Crystal record: CoLa2C2 (I4/mmm)

This crystal was modelled from MgLa2N2 (I4/mmm; itself a constructed crystal) by replacing N by C, then replacing Mg by Co.

How was it computed?
The geometry is from PBEsol (VASP, 520 eV cutoff) under symmetry constraints. Single-point runs followed with AM05 (Quantum ESPRESSO). Values from the machine-learned potential MACE-MPA-0 follow a separate relaxation.

Computing times, on virtual CPUs of a shared Intel Xeon server
Method | k-points | One run
PBEsol (VASP) | 9×9×9 | not given
AM05 (Quantum ESPRESSO) | 9×9×9 | 7.5 min on 8 CPUs
MACE-MPA-0 | n/a | under 1 s on 1 CPU
PBEsol+DMFT (w2dynamics) | 12×12×12 | not given
One run is the wall time to compute the 5-atom cell from scratch, at fixed geometry with those k-points, plus any analysis of its bands, orbitals and charges, which differs between methods. DMFT's k-points and times are for primitive cells, which can have fewer atoms, and one run covers its bands and all the iterations of its loop.

The formation energy's elemental references include diamond-cubic C. Optical values are for the mean permittivity over polarisations, from direct transitions, broadened by 0.1 eV or more, and lack excitons, local fields and phonons. They have a k-mesh of their own (16×16×16), which can leave them a few per cent off. Free electrons have Gaussian fillings of 0.2 eV here, and an assumed damping of 0.1 eV. In tests on known metals, the reflectance of orange or red light was typically 5 points off, but up to 30 in coloured ones such as copper and gold. In tests on known crystals, the index and extinction at 193 nm were typically 0.1 off, and at times 0.6. The density of states is a broadened average over interpolated bands, and can be 20% or more from the value at the Fermi level itself. The spins were started parallel, and another order may lie lower.

Where are the atoms?
Tetragonal, I4/mmm (No. 139), with a = 3.844 Å, c = 12.122 Å
C 4e (0, 0, 0.1459)
Co 2a (0, 0, 0)
La 4e (0, 0, 0.3629)

What is known of its stability?
At 0 K, MACE-MPA-0 finds no imaginary vibration in a supercell of 40 atoms.

What does the calculation predict?
Property | Method and value
Formation energy (eV/atom) | PBEsol gives 0.010, MACE-MPA-0 gives −0.059
Spin moment per atom (μB) | PBEsol gives 0.10, AM05 gives 0.00
Volume per atom (Å³) | PBEsol gives 17.91, MACE-MPA-0 gives 18.62
Reflectance at 589 nm (%) | PBEsol gives 47.0
Refractive index at 589 nm | PBEsol gives 3.17
Extinction coefficient at 193 nm | PBEsol gives 1.39
Bulk modulus (GPa) | MACE-MPA-0 gives 89
Density of states at E_F (states/eV per atom) | PBEsol gives 0.79, AM05 gives 0.85

It has no band gap in PBEsol, and the states at the Fermi level are mainly Co d and La d. Dynamical mean-field theory (PBEsol+DMFT in w2dynamics; U = 7.3 eV and J = 0.88 eV on Co d; no 4f states) describes the paramagnet at 600 K. Such results depend on U and J. The paramagnet is a metal whose quasiparticles are damped, so its mass enhancement is rough. It has a mass enhancement of 2.3 and unscreened d moments of up to 1.0 μB.